Relaxed crystal structures

TiAuAl2 (P4/mmm), relaxed in r2SCAN:
{"group": "P4/mmm", "cell": {"a": 4.05, "c": 3.831}, "sites": [["Ti", "1a", 0, 0, 0], ["Au", "1c", 0.5, 0.5, 0], ["Al", "2e", 0, 0.5, 0.5]]}

TiGaAl2 (P4/mmm), relaxed in r2SCAN:
{"group": "P4/mmm", "cell": {"a": 3.955, "c": 3.91}, "sites": [["Ti", "1a", 0, 0, 0], ["Ga", "1c", 0.5, 0.5, 0], ["Al", "2e", 0, 0.5, 0.5]]}

HoTi2Al4 (I4/mmm), relaxed in r2SCAN:
{"group": "I4/mmm", "cell": {"a": 6.84, "c": 5.459}, "sites": [["Ho", "2a", 0, 0, 0], ["Ti", "4d", 0, 0.5, 0.25], ["Al", "8h", 0.3049, 0.3049, 0]]}

Ti2Zn2Al (Cmmm), relaxed in r2SCAN:
{"group": "Cmmm", "cell": {"a": 4.186, "b": 12.892, "c": 2.859}, "sites": [["Ti", "4i", 0, 0.1058, 0], ["Zn", "4j", 0, 0.2991, 0.5], ["Al", "2c", 0.5, 0, 0.5]]}

Ti2Zn2Al (P4/m), relaxed in r2SCAN:
{"group": "P4/m", "cell": {"a": 6.231, "c": 3.943}, "sites": [["Al", "1a", 0, 0, 0], ["Al", "1d", 0.5, 0.5, 0.5], ["Ti", "4j", 0.2018, 0.3899, 0], ["Zn", "4k", 0.3015, 0.0979, 0.5]]}

Ti3CrAl2 (Cmmm), relaxed in r2SCAN:
{"group": "Cmmm", "cell": {"a": 4.425, "b": 13.249, "c": 6.229}, "sites": [["Ti", "4k", 0, 0, 0.2414], ["Ti", "8n", 0, 0.3268, 0.2308], ["Cr", "4i", 0, 0.1615, 0], ["Al", "2b", 0.5, 0, 0], ["Al", "2c", 0.5, 0, 0.5], ["Al", "4j", 0, 0.1634, 0.5]]}

Ti4ZnAl5 (P4/m), relaxed in r2SCAN:
{"group": "P4/m", "cell": {"a": 6.29, "c": 3.986}, "sites": [["Zn", "1a", 0, 0, 0], ["Al", "1d", 0.5, 0.5, 0.5], ["Ti", "4j", 0.1979, 0.382, 0], ["Al", "4k", 0.3067, 0.1003, 0.5]]}
